Relaxed structures from a DFT study of Sc on W's site at the 1/2⟨111⟩ edge dislocation in W (Im-3m)

They can include metastable forms and reference structures, such as a clean host or a free molecule. Learned potentials proposed many of the starting structures, and made any amorphous part.

The defect in the dipole's cell (ScW608), relaxed in PBEsol with the first 430 atoms held:
609
Lattice="39.8148 0 0 0.4843 31.2347 -2.5757 0 0 7.7272" pbc="T T T"
W 0.711 15.689 -1.291
W 3.355 15.82 -1.294
W 16.659 15.759 -1.286
W 6.01 15.929 -1.294
W 14.012 15.882 -1.284
W 8.679 15.984 -1.291
W 11.351 15.967 -1.287
W 27.293 19.743 -1.307
W 29.903 19.706 -1.28
W 32.508 19.807 -1.268
W 24.691 19.888 -1.308
W 22.074 20.048 -1.298
W 35.114 19.969 -1.275
W 37.748 20.111 -1.284
W 0.592 20.234 -1.29
W 19.429 20.182 -1.291
W 3.272 20.339 -1.292
W 16.762 20.297 -1.286
W 5.967 20.417 -1.292
W 11.377 20.444 -1.288
W 14.076 20.389 -1.286
W 8.672 20.455 -1.29
W 28.317 24.322 -1.302
W 25.301 24.433 -1.316
W 34.634 24.493 -1.264
W 22.467 24.559 -1.307
W 37.432 24.606 -1.277
W 0.388 24.712 -1.285
W 19.688 24.675 -1.297
W 3.152 24.807 -1.289
W 16.925 24.777 -1.291
W 5.909 24.88 -1.291
W 8.663 24.918 -1.29
W 11.415 24.911 -1.289
W 14.168 24.861 -1.289
W 28.538 28.661 -1.29
W 31.413 28.692 -1.287
W 25.661 28.755 -1.287
W 34.294 28.822 -1.287
W 22.781 28.905 -1.29
W 19.92 29.047 -1.291
W 37.164 28.962 -1.287
W 40.011 29.091 -1.287
W 3.028 29.21 -1.289
W 17.08 29.177 -1.29
W 5.849 29.31 -1.29
W 14.257 29.289 -1.29
W 8.653 29.368 -1.291
W 11.45 29.361 -1.29
W 31.744 24.36 -1.244
W 5.374 9.097 -0.057
W 7.901 9.272 -0.063
W 26.541 22.045 -0.076
W 0.574 0.068 -0.001
W 17.627 0.074 -0.002
W 3.426 0.197 -0.001
W 14.772 0.211 -0.003
W 6.273 0.311 -0.003
W 11.928 0.324 0
W 9.102 0.365 -0.002
W 37.372 4.295 -0.003
W 0.37 4.408 -0.006
W 3.21 4.536 -0.01
W 14.991 4.553 0.006
W 6.105 4.687 -0.01
W 12.079 4.715 -0.001
W 9.093 4.819 0
W 37.193 8.722 -0.002
W 39.901 8.827 -0.008
W 2.76 8.949 -0.023
W 10.375 9.293 0.041
W 37.052 13.234 0.002
W 39.701 13.363 0
W 2.523 13.502 -0.004
W 5.157 13.643 -0.005
W 7.801 13.742 -0.004
W 13.098 13.666 0.002
W 10.452 13.753 0
W 31.679 17.526 0.002
W 34.318 17.644 0.003
W 36.952 17.787 0.001
W 18.472 17.949 0.001
W 39.592 17.923 -0.003
W 2.43 18.047 -0.005
W 5.097 18.148 -0.005
W 15.82 18.071 0.002
W 7.779 18.21 -0.003
W 10.468 18.217 0
W 13.151 18.166 0.002
W 29.042 21.943 -0.008
W 23.981 22.227 -0.038
W 34.084 22.199 0.041
W 36.724 22.337 0.015
W 21.334 22.366 -0.014
W 18.644 22.481 -0.005
W 39.41 22.452 0.003
W 2.308 22.552 -0.002
W 5.031 22.632 -0.004
W 15.933 22.578 -0.001
W 7.758 22.681 -0.003
W 10.486 22.687 -0.001
W 13.212 22.651 0
W 27.516 26.477 0.012
W 30.499 26.459 -0.01
W 24.566 26.638 -0.007
W 33.462 26.607 0.008
W 21.699 26.785 -0.009
W 36.336 26.751 0.008
W 18.875 26.91 -0.005
W 39.164 26.873 0.003
W 2.158 26.983 0
W 16.072 27.02 -0.002
W 4.952 27.076 -0.002
W 7.733 27.134 -0.003
W 10.508 27.145 -0.002
W 13.285 27.104 -0.001
W 33.269 30.965 0
W 36.119 31.087 -0.002
W 38.972 31.217 -0.001
W 12.895 9.13 0.063
W 31.534 22.019 0.076
W 7.845 6.914 1.249
W 36.509 2.071 1.286
W 39.346 2.193 1.285
W 2.385 2.325 1.284
W 13.895 2.44 1.286
W 5.261 2.468 1.286
W 8.141 2.579 1.282
W 11.014 2.568 1.288
W 36.365 6.465 1.286
W 39.13 6.564 1.281
W 2.091 6.674 1.271
W 4.908 6.789 1.259
W 14.248 6.765 1.31
W 11.331 6.902 1.325
W 36.219 10.936 1.29
W 38.894 11.047 1.287
W 1.731 11.175 1.279
W 4.355 11.326 1.27
W 14.775 11.3 1.302
W 6.958 11.479 1.267
W 9.565 11.543 1.288
W 12.173 11.461 1.306
W 36.124 15.464 1.291
W 38.766 15.598 1.287
W 1.592 15.734 1.284
W 14.896 15.844 1.292
W 4.239 15.86 1.281
W 12.24 15.945 1.29
W 6.899 15.955 1.283
W 9.57 15.986 1.287
W 28.16 19.714 1.275
W 30.771 19.728 1.302
W 25.556 19.831 1.266
W 33.374 19.86 1.307
W 22.949 19.998 1.275
W 35.988 20.02 1.298
W 20.313 20.139 1.283
W 38.631 20.154 1.289
W 1.483 20.271 1.284
W 17.653 20.261 1.288
W 4.169 20.369 1.283
W 6.868 20.435 1.285
W 12.278 20.431 1.289
W 14.973 20.361 1.29
W 9.574 20.457 1.287
W 29.625 24.324 1.299
W 26.275 24.381 1.25
W 32.724 24.407 1.321
W 23.402 24.52 1.266
W 35.573 24.531 1.308
W 20.612 24.637 1.277
W 38.357 24.643 1.295
W 1.309 24.746 1.289
W 17.845 24.745 1.283
W 4.072 24.835 1.286
W 15.086 24.836 1.286
W 6.828 24.898 1.285
W 9.58 24.921 1.286
W 12.332 24.899 1.287
W 26.622 28.713 1.289
W 29.496 28.659 1.29
W 32.372 28.73 1.287
W 23.739 28.855 1.287
W 35.253 28.87 1.289
W 20.871 29.001 1.285
W 38.115 29.006 1.289
W 1.141 29.131 1.288
W 18.025 29.135 1.285
W 3.97 29.246 1.286
W 6.786 29.336 1.285
W 12.383 29.343 1.285
W 15.196 29.255 1.286
W 9.586 29.374 1.285
W 3.644 8.994 2.544
W 6.228 9.16 2.504
W 8.746 9.3 2.54
W 27.375 21.99 2.507
W 24.843 22.174 2.525
W 18.579 0.028 2.575
W 1.525 0.112 2.575
W 4.377 0.238 2.574
W 15.724 0.166 2.573
W 7.218 0.338 2.571
W 12.874 0.291 2.574
W 10.042 0.362 2.574
W 35.505 4.226 2.575
W 38.308 4.331 2.572
W 1.313 4.449 2.568
W 4.167 4.583 2.566
W 7.089 4.737 2.574
W 13.058 4.661 2.581
W 10.076 4.81 2.566
W 38.098 8.755 2.572
W 0.982 8.865 2.564
W 13.754 9.07 2.625
W 11.222 9.255 2.642
W 37.936 13.276 2.577
W 0.766 13.408 2.574
W 3.401 13.55 2.571
W 13.976 13.623 2.578
W 6.037 13.683 2.571
W 11.336 13.732 2.577
W 8.685 13.758 2.573
W 32.56 17.559 2.578
W 35.196 17.692 2.578
W 37.831 17.834 2.575
W 19.353 17.905 2.576
W 0.66 17.966 2.572
W 16.705 18.033 2.577
W 3.317 18.084 2.57
W 14.043 18.138 2.578
W 5.99 18.174 2.571
W 8.675 18.219 2.573
W 11.364 18.205 2.576
W 29.852 21.943 2.608
W 32.369 22.081 2.645
W 34.953 22.248 2.605
W 22.222 22.323 2.556
W 19.544 22.444 2.569
W 37.614 22.377 2.585
W 0.498 22.487 2.577
W 16.838 22.548 2.574
W 3.215 22.581 2.572
W 14.12 22.63 2.576
W 5.939 22.653 2.572
W 8.667 22.688 2.573
W 11.395 22.68 2.575
W 28.518 26.434 2.583
W 31.505 26.505 2.575
W 25.536 26.583 2.568
W 22.649 26.739 2.566
W 34.427 26.659 2.583
W 37.282 26.793 2.581
W 19.814 26.871 2.57
W 40.102 26.911 2.577
W 3.09 27.016 2.574
W 17.005 26.986 2.572
W 5.88 27.1 2.573
W 8.658 27.144 2.573
W 11.433 27.137 2.574
W 14.212 27.08 2.574
W 34.218 31.004 2.575
W 37.07 31.13 2.574
W 3.022 6.712 3.841
W 5.87 6.835 3.829
W 5.223 11.382 3.842
W 7.826 11.514 3.846
W 26.424 19.783 3.842
W 23.821 19.945 3.847
W 27.263 24.342 3.824
W 24.346 24.479 3.839
W 21.538 24.598 3.849
W 34.625 1.996 3.863
W 37.454 2.111 3.861
W 0.48 2.236 3.86
W 3.342 2.372 3.86
W 14.856 2.39 3.862
W 6.223 2.512 3.862
W 11.973 2.532 3.86
W 9.099 2.584 3.859
W 37.286 6.497 3.86
W 0.238 6.599 3.854
W 8.96 6.919 3.85
W 12.319 6.864 3.899
W 37.113 10.971 3.865
W 39.78 11.088 3.86
W 2.609 11.222 3.852
W 13.041 11.413 3.883
W 10.437 11.53 3.874
W 34.358 15.382 3.868
W 37.005 15.508 3.865
W 39.646 15.643 3.862
W 2.473 15.778 3.858
W 15.778 15.802 3.867
W 5.124 15.897 3.857
W 13.127 15.916 3.867
W 7.788 15.974 3.86
W 10.46 15.981 3.864
W 29.031 19.7 3.86
W 31.639 19.763 3.882
W 34.242 19.916 3.879
W 21.195 20.095 3.856
W 36.866 20.067 3.87
W 18.542 20.222 3.863
W 39.518 20.195 3.863
W 2.377 20.306 3.859
W 15.868 20.331 3.865
W 5.068 20.395 3.859
W 7.77 20.447 3.861
W 13.178 20.412 3.865
W 10.476 20.453 3.863
W 30.748 24.329 3.899
W 33.686 24.453 3.89
W 36.505 24.568 3.879
W 18.767 24.71 3.857
W 39.28 24.678 3.868
W 2.231 24.778 3.863
W 16.005 24.808 3.861
W 4.99 24.859 3.861
W 7.746 24.911 3.861
W 10.498 24.919 3.862
W 13.25 24.882 3.862
W 27.58 28.676 3.862
W 30.454 28.664 3.868
W 24.7 28.804 3.863
W 33.333 28.774 3.864
W 36.209 28.917 3.865
W 21.824 28.954 3.861
W 39.063 29.049 3.864
W 18.971 29.092 3.86
W 2.086 29.171 3.863
W 16.137 29.217 3.861
W 4.91 29.28 3.861
W 13.319 29.319 3.861
W 7.72 29.356 3.861
W 10.518 29.371 3.861
W 16.676 0.12 5.149
W 5.325 0.277 5.149
W 13.822 0.253 5.149
W 8.161 0.356 5.148
W 36.438 4.259 5.149
W 39.246 4.369 5.146
W 2.259 4.491 5.142
W 5.133 4.634 5.141
W 11.078 4.768 5.137
W 39.001 8.79 5.146
W 1.873 8.905 5.135
W 4.513 9.043 5.108
W 7.064 9.223 5.073
W 1.645 13.455 5.149
W 4.278 13.598 5.146
W 6.918 13.717 5.147
W 38.711 17.879 5.149
W 1.544 18.008 5.147
W 4.206 18.118 5.146
W 6.884 18.195 5.147
W 28.222 21.951 5.107
W 25.703 22.115 5.086
W 23.107 22.277 5.124
W 20.442 22.406 5.141
W 17.742 22.515 5.148
W 4.122 22.608 5.147
W 6.848 22.669 5.148
W 29.501 26.424 5.149
W 23.604 26.691 5.143
W 20.755 26.829 5.144
W 17.939 26.949 5.147
W 6.806 27.119 5.148
W 9.583 27.148 5.149
W 15.141 27.052 5.149
W 39.438 0.025 5.15
W 2.475 0.155 5.151
W 10.984 0.347 5.151
W 14.028 4.606 5.156
W 8.095 4.783 5.159
W 12.057 9.2 5.225
W 9.556 9.3 5.156
W 36.167 13.195 5.154
W 38.819 13.319 5.152
W 14.854 13.577 5.154
W 12.218 13.703 5.154
W 9.568 13.762 5.15
W 33.439 17.599 5.154
W 36.074 17.739 5.153
W 17.589 17.992 5.153
W 14.932 18.106 5.154
W 9.572 18.221 5.15
W 12.259 18.189 5.153
W 30.696 21.97 5.212
W 33.223 22.145 5.207
W 35.836 22.293 5.172
W 38.511 22.415 5.157
W 1.403 22.52 5.151
W 15.027 22.606 5.151
W 9.577 22.69 5.15
W 12.304 22.668 5.151
W 26.515 26.529 5.15
W 32.489 26.555 5.159
W 35.384 26.706 5.16
W 38.225 26.834 5.155
W 1.223 26.947 5.152
W 4.022 27.047 5.15
W 12.358 27.123 5.15
W 32.322 30.931 5.152
W 35.168 31.045 5.15
W 38.021 31.173 5.15
W 35.567 2.032 6.438
W 38.399 2.151 6.436
W 1.431 2.28 6.436
W 15.814 2.339 6.439
W 4.301 2.42 6.437
W 12.933 2.49 6.436
W 7.182 2.55 6.436
W 10.057 2.582 6.439
W 38.208 6.53 6.435
W 1.163 6.636 6.426
W 3.961 6.749 6.413
W 6.849 6.882 6.393
W 38.005 11.008 6.439
W 0.849 11.131 6.433
W 3.483 11.273 6.424
W 6.089 11.435 6.417
W 8.694 11.537 6.429
W 35.241 15.422 6.443
W 37.886 15.553 6.44
W 13.293 6.811 6.466
W 10.273 6.922 6.451
W 13.906 11.357 6.457
W 11.304 11.501 6.455
W 19.298 15.623 -1.288
W 26.244 4.115 0.003
W 29.015 4.092 0.003
W 31.792 4.121 0.001
W 23.455 4.194 -0.003
W 34.573 4.195 -0.001
W 20.655 4.293 0
W 17.839 4.415 0.005
W 23.572 8.639 0
W 26.31 8.574 0.025
W 29.026 8.553 -0.001
W 31.749 8.574 -0.002
W 34.474 8.634 0.002
W 20.85 8.729 0.01
W 18.155 8.838 0.007
W 15.488 8.968 0.027
W 29.025 13.026 0.003
W 31.714 13.05 0.003
W 23.665 13.135 -0.008
W 26.343 13.061 0
W 34.39 13.124 0.003
W 21.006 13.253 -0.005
W 18.363 13.385 -0.002
W 15.731 13.528 0.002
W 26.379 17.542 -0.005
W 29.028 17.482 -0.001
W 23.743 17.668 -0.005
W 21.11 17.815 -0.002
W 27.611 30.896 -0.001
W 30.436 30.884 0.002
W 24.773 30.99 0.001
W 21.919 31.123 0
W 25.276 1.927 1.288
W 28.08 1.868 1.288
W 30.877 1.886 1.288
W 22.456 2.023 1.288
W 33.686 1.961 1.288
W 19.622 2.151 1.288
W 16.769 2.289 1.288
W 28.109 6.319 1.283
W 30.853 6.331 1.287
W 22.58 6.431 1.293
W 25.346 6.356 1.287
W 33.607 6.383 1.288
W 19.826 6.533 1.293
W 17.057 6.646 1.301
W 25.418 10.837 1.284
W 28.129 10.796 1.282
W 30.828 10.797 1.287
W 33.529 10.848 1.29
W 22.72 10.92 1.288
W 20.051 11.023 1.288
W 17.4 11.15 1.294
W 25.47 15.326 1.282
W 28.138 15.266 1.286
W 30.809 15.271 1.29
W 33.474 15.346 1.292
W 22.816 15.446 1.282
W 20.177 15.578 1.285
W 17.538 15.714 1.289
W 24.459 8.614 2.546
W 27.163 4.109 2.578
W 29.939 4.097 2.577
W 32.717 4.142 2.576
W 24.378 4.159 2.571
W 21.589 4.255 2.574
W 18.778 4.371 2.578
W 15.946 4.505 2.583
W 27.197 8.563 2.571
W 29.933 8.556 2.567
W 32.656 8.59 2.578
W 21.752 8.696 2.576
W 35.383 8.661 2.576
W 19.05 8.8 2.583
W 16.375 8.922 2.593
W 27.231 13.036 2.576
W 29.922 13.025 2.578
W 24.548 13.112 2.568
W 32.607 13.069 2.578
W 21.889 13.215 2.568
W 35.28 13.158 2.579
W 19.241 13.342 2.573
W 16.608 13.479 2.577
W 27.261 17.511 2.572
W 29.913 17.486 2.577
W 24.621 17.622 2.571
W 21.989 17.766 2.573
W 28.553 30.88 2.576
W 31.377 30.904 2.578
W 25.721 30.952 2.575
W 22.871 31.077 2.577
W 20.016 31.216 2.575
W 26.277 6.314 3.845
W 26.327 10.842 3.843
W 26.212 1.901 3.864
W 29.009 1.869 3.864
W 31.811 1.905 3.863
W 23.398 1.987 3.863
W 20.567 2.107 3.865
W 17.723 2.243 3.864
W 29.021 6.32 3.86
W 31.769 6.345 3.864
W 23.51 6.41 3.866
W 34.525 6.407 3.863
W 20.743 6.492 3.864
W 17.984 6.608 3.874
W 15.191 6.724 3.884
W 29.025 10.788 3.859
W 31.728 10.808 3.865
W 23.624 10.881 3.862
W 34.427 10.874 3.866
W 20.939 10.991 3.86
W 18.282 11.104 3.868
W 15.647 11.247 3.875
W 26.356 15.3 3.859
W 29.026 15.256 3.862
W 31.698 15.289 3.866
W 23.699 15.403 3.857
W 21.055 15.534 3.86
W 18.418 15.669 3.864
W 22.518 4.219 5.147
Sc 25.384 8.59 5.149
W 28.147 8.556 5.149
W 25.444 13.085 5.147
W 22.772 13.181 5.143
W 20.124 13.296 5.148
W 28.144 17.491 5.149
W 25.499 17.578 5.147
W 22.865 17.717 5.147
W 26.667 30.918 5.15
W 25.312 4.133 5.151
W 28.094 4.092 5.155
W 30.864 4.107 5.152
W 33.645 4.167 5.151
W 19.718 4.332 5.154
W 16.895 4.459 5.158
W 30.834 8.562 5.151
W 33.568 8.611 5.152
W 22.626 8.668 5.151
W 36.287 8.691 5.151
W 19.956 8.762 5.156
W 17.26 8.878 5.165
W 14.616 9.017 5.188
W 28.132 13.033 5.154
W 30.818 13.034 5.153
W 33.5 13.094 5.154
W 17.485 13.431 5.151
W 30.796 17.5 5.153
W 20.233 17.86 5.151
W 29.494 30.877 5.152
W 23.823 31.033 5.152
W 20.966 31.168 5.151
W 27.146 1.881 6.44
W 29.945 1.872 6.44
W 32.747 1.932 6.439
W 24.339 1.956 6.439
W 21.515 2.067 6.44
W 18.674 2.196 6.441
W 27.182 6.334 6.436
W 29.94 6.317 6.441
W 32.687 6.363 6.438
W 35.445 6.434 6.438
W 21.666 6.465 6.444
W 18.907 6.569 6.446
W 27.217 10.797 6.434
W 29.929 10.796 6.441
W 32.629 10.824 6.44
W 21.831 10.949 6.439
W 35.325 10.904 6.442
W 19.167 11.062 6.44
W 16.522 11.196 6.448
W 27.246 15.279 6.436
W 29.919 15.261 6.44
W 32.587 15.314 6.443
W 24.584 15.363 6.433
W 21.938 15.485 6.435
W 24.415 6.354 6.457
W 16.127 6.685 6.456
W 24.51 10.885 6.452

The defect in the perfect supercell (ScW215), relaxed in PBEsol with the first 40 atoms held:
216
Lattice="21.8559 0 0 10.9279 20.0759 3.8636 0 0 7.7272" pbc="T T T"
W 13.66 0 0
W 14.571 0 2.576
W 14.571 8.923 2.576
W 9.107 13.384 2.576
W 11.839 13.384 2.576
W 14.571 13.384 2.576
W 17.303 13.384 2.576
W 13.66 2.231 3.864
W 13.66 6.692 3.864
W 13.66 11.153 3.864
W 21.856 15.615 3.864
W 24.588 15.615 3.864
W 27.32 15.615 3.864
W 12.749 0 5.152
W 12.749 8.923 5.152
W 10.017 13.384 5.152
W 12.749 13.384 5.152
W 15.481 13.384 5.152
W 18.213 13.384 5.152
W 23.677 17.845 5.152
W 26.409 17.845 5.152
W 11.839 11.153 6.439
W 14.571 11.153 6.439
W 20.035 15.615 6.439
W 22.767 15.615 6.439
W 25.499 15.615 6.439
W 28.231 15.615 6.439
W 13.66 8.923 7.727
W 10.928 13.384 7.727
W 13.66 13.384 7.727
W 16.392 13.384 7.727
W 24.588 17.845 7.727
W 12.749 11.153 9.015
W 15.481 11.153 9.015
W 20.945 15.615 9.015
W 23.677 15.615 9.015
W 26.409 15.615 9.015
W 29.141 15.615 9.015
W 22.767 17.845 10.303
W 25.499 17.845 10.303
W 8.197 -0.002 0
W 10.929 -0.001 0
W 16.391 0 0
W 19.123 -0.001 -0.001
W 1.81 2.2 1.306
W 4.553 2.232 1.286
W 7.292 2.222 1.29
W 10.018 2.232 1.286
W 12.75 2.23 1.288
W 15.48 2.231 1.288
W 18.213 2.231 1.288
W 20.941 2.229 1.291
W 7.292 6.699 1.29
W 12.751 6.692 1.288
W 15.48 6.692 1.289
W 18.213 6.693 1.289
W 20.941 6.694 1.291
W 23.665 6.722 1.306
W 0.911 0.003 2.573
W 11.839 0 2.575
W 17.302 -0.001 2.576
W 20.033 -0.001 2.574
W 3.662 4.462 2.605
W 6.381 4.461 2.575
W 9.108 4.461 2.574
W 11.839 4.461 2.576
W 14.569 4.461 2.576
W 17.303 4.461 2.575
W 20.029 4.462 2.584
W 22.77 4.462 2.578
W 6.376 8.926 2.579
W 9.109 8.925 2.577
W 11.839 8.922 2.575
W 17.301 8.924 2.576
W 20.033 8.925 2.574
W 22.767 8.921 2.572
W 25.504 8.928 2.579
W 22.767 13.385 2.576
W 28.231 13.385 2.576
W 2.732 2.225 3.864
W 5.474 2.224 3.86
W 8.199 2.229 3.863
W 10.929 2.231 3.863
W 16.391 2.231 3.864
W 19.121 2.23 3.865
W 21.845 2.225 3.869
W 5.474 6.698 3.859
W 8.199 6.693 3.862
W 10.929 6.692 3.863
W 16.391 6.692 3.864
W 19.121 6.694 3.865
W 21.846 6.698 3.867
W 24.588 6.698 3.864
W 8.197 11.155 3.864
W 10.929 11.153 3.864
W 16.391 11.154 3.864
W 19.123 11.155 3.863
W 21.854 11.158 3.864
W 24.588 11.151 3.863
W 27.321 11.157 3.864
W 10.928 15.614 3.864
W 13.66 15.614 3.864
W 16.392 15.614 3.864
W 19.124 15.614 3.864
W 30.052 15.615 3.863
W 13.66 20.069 3.864
W 16.397 20.07 3.869
W 4.55 4.46 5.149
W 7.29 4.461 5.143
W 23.658 4.461 5.122
W 20.944 8.926 5.148
W 23.671 8.929 5.146
W 4.553 0.002 5.156
W 10.019 -0.001 5.151
W 15.481 0 5.152
W 18.211 -0.002 5.151
W 10.017 4.462 5.153
W 12.751 4.462 5.151
W 15.481 4.462 5.151
W 18.211 4.462 5.154
W 20.939 4.462 5.152
W 7.287 8.924 5.153
W 10.018 8.923 5.152
W 15.481 8.923 5.152
W 18.211 8.926 5.151
W 26.409 8.92 5.155
W 7.286 13.385 5.152
W 20.945 13.385 5.151
W 23.678 13.386 5.152
W 26.409 13.385 5.151
W 10.018 17.845 5.152
W 12.75 17.845 5.152
W 15.483 17.843 5.152
W 18.216 17.843 5.151
W 20.946 17.844 5.152
W 29.14 17.845 5.152
W 3.655 2.201 6.421
W 6.379 2.229 6.437
W 9.107 2.23 6.439
W 11.84 2.231 6.439
W 14.569 2.23 6.439
W 17.302 2.232 6.441
W 20.028 2.224 6.437
W 22.768 2.232 6.442
W 6.378 6.694 6.436
W 9.107 6.692 6.439
W 11.84 6.692 6.439
W 14.57 6.693 6.439
W 17.302 6.691 6.441
W 20.028 6.701 6.437
W 22.767 6.691 6.441
W 25.51 6.723 6.421
W 6.374 11.154 6.439
W 9.108 11.154 6.439
W 17.302 11.154 6.439
W 20.032 11.156 6.44
W 22.765 11.156 6.439
W 25.498 11.154 6.439
W 9.106 15.614 6.439
W 11.839 15.614 6.44
W 14.57 15.613 6.439
W 17.303 15.614 6.44
W 14.577 20.07 6.445
W 17.304 20.072 6.443
W 20.037 20.073 6.441
Sc 2.732 4.461 7.727
W 5.504 4.46 7.728
W 8.192 4.461 7.726
W 10.931 4.461 7.727
W 13.66 4.461 7.727
W 16.389 4.462 7.728
W 19.128 4.462 7.729
W 21.816 4.463 7.727
W 5.47 8.929 7.731
W 8.197 8.924 7.728
W 10.929 8.923 7.727
W 16.391 8.923 7.728
W 19.123 8.925 7.727
W 21.851 8.929 7.722
W 24.588 8.93 7.727
W 8.196 13.384 7.728
W 19.124 13.385 7.727
W 21.856 13.386 7.727
W 24.588 13.385 7.727
W 27.32 13.385 7.727
W 10.927 17.841 7.727
W 13.66 17.847 7.728
W 16.394 17.841 7.727
W 19.125 17.844 7.728
W 21.857 17.845 7.727
W 27.319 17.845 7.727
W 30.051 17.844 7.727
W 4.552 6.691 9.013
W 10.018 6.691 9.013
W 7.288 11.156 9.015
W 10.019 11.154 9.015
W 18.212 11.155 9.015
W 20.946 11.154 9.015
W 23.677 11.154 9.015
W 26.41 11.156 9.015
W 10.017 15.614 9.015
W 12.75 15.613 9.016
W 15.481 15.614 9.015
W 18.214 15.613 9.016
W 12.744 20.07 9.012
W 18.215 20.074 9.017
W 31.872 20.073 9.012
W 20.034 13.386 10.302
W 25.498 13.386 10.302
W 11.838 17.843 10.303
W 14.57 17.845 10.303
W 17.302 17.845 10.303
W 20.036 17.844 10.303
W 28.229 17.845 10.303
W 30.96 17.843 10.303
W 32.778 20.07 11.587
